Relaxed crystal structures

Li3BiZn2O6 (C2/m), relaxed in r2SCAN:
{"group": "C2/m", "cell": {"a": 5.318, "b": 9.213, "c": 5.225, "beta": 109.62}, "sites": [["Li", "2a", 0, 0, 0], ["Li", "4g", 0, 0.3214, 0], ["Bi", "2d", 0, 0.5, 0.5], ["Zn", "4h", 0, 0.1662, 0.5], ["O", "4i", 0.2489, 0, 0.7349], ["O", "8j", 0.2426, 0.3354, 0.7397]]}

MgZn5O6 (P31m), relaxed in r2SCAN:
{"group": "P31m", "cell": {"a": 5.613, "c": 5.194}, "sites": [["Mg", "1a", 0, 0, 0], ["Zn", "2b", "1/3", "2/3", -0.0023], ["Zn", "3c", 0.3336, 0, 0.5005], ["O", "1a", 0, 0, 0.3798], ["O", "2b", "1/3", "2/3", 0.3802], ["O", "3c", 0.3319, 0, 0.8816]]}

MgZn5O6 (Cm), relaxed in r2SCAN:
{"group": "Cm", "cell": {"a": 5.576, "b": 9.657, "c": 5.576, "beta": 109.47}, "sites": [["Mg", "2a", 0, 0, 0], ["Zn", "4b", -0.0006, 0.3334, -0.0021], ["Zn", "2a", 0.4986, 0, 0.5006], ["Zn", "4b", 0.0011, 0.1668, 0.5007], ["O", "2a", 0.1241, 0, 0.3729], ["O", "4b", 0.1251, 0.3335, 0.3742], ["O", "2a", 0.627, 0, 0.8752], ["O", "4b", 0.1243, 0.1658, 0.8754]]}

LiZn4GaO6 (C222), relaxed in r2SCAN:
{"group": "C222", "cell": {"a": 13.424, "b": 4.514, "c": 4.525}, "sites": [["Li", "2a", 0, 0, 0], ["Ga", "2c", 0.5, 0, 0.5], ["Zn", "4e", 0.3365, 0, 0], ["Zn", "4f", 0.1649, 0, 0.5], ["O", "8l", 0.0788, 0.2605, 0.2618], ["O", "4k", 0.25, 0.25, 0.7532]]}

MgZn5O6 (P3m1), relaxed in r2SCAN:
{"group": "P3m1", "cell": {"a": 3.244, "c": 15.553}, "sites": [["Mg", "1b", "1/3", "2/3", 0], ["Zn", "1c", "2/3", "1/3", 0.168], ["Zn", "1b", "1/3", "2/3", 0.3348], ["Zn", "1c", "2/3", "1/3", 0.5018], ["Zn", "1b", "1/3", "2/3", 0.6687], ["Zn", "1c", "2/3", "1/3", 0.8359], ["O", "1b", "1/3", "2/3", 0.1272], ["O", "1c", "2/3", "1/3", 0.2953], ["O", "1b", "1/3", "2/3", 0.4622], ["O", "1c", "2/3", "1/3", 0.6292], ["O", "1b", "1/3", "2/3", 0.7962], ["O", "1c", "2/3", "1/3", 0.963]]}

MgZn5O6 (Cmmm), relaxed in r2SCAN:
{"group": "Cmmm", "cell": {"a": 7.802, "b": 7.786, "c": 9.754}, "sites": [["Mg", "4g", 0.1798, 0, 0], ["Zn", "8o", 0.1826, 0, 0.3333], ["Zn", "8n", 0, 0.3193, 0.167], ["Zn", "4j", 0, 0.3179, 0.5], ["O", "4i", 0, 0.1817, 0], ["O", "8n", 0, 0.1825, 0.3332], ["O", "8o", 0.3165, 0, 0.166], ["O", "4h", 0.3175, 0, 0.5]]}
